Relaxed structures from a DFT study of gaseous BClBr2; name: dibromochloroborane

They can include metastable forms and fragments. An ion may have rearranged or come apart. Learned potentials proposed many of the starting structures.

The cation of BClBr2 (1 B, 2 Br and 1 Cl atoms, charge +1, doublet), relaxed in ωB97X-D3(BJ):
4
pbc="F F F"
B 0.204 -0.089 0.041
Cl 1.71 -0.734 0.335
Br -0.851 1.196 0.995
Br -1.062 -0.373 -1.37

The anion of BClBr2 (1 B, 2 Br and 1 Cl atoms, charge -1, doublet), relaxed in ωB97X-D3(BJ):
4
pbc="F F F"
B 0.195 -0.305 -0.209
Cl 0.39 1.074 -1.397
Br 1.149 0.042 1.53
Br -1.734 -0.812 0.076
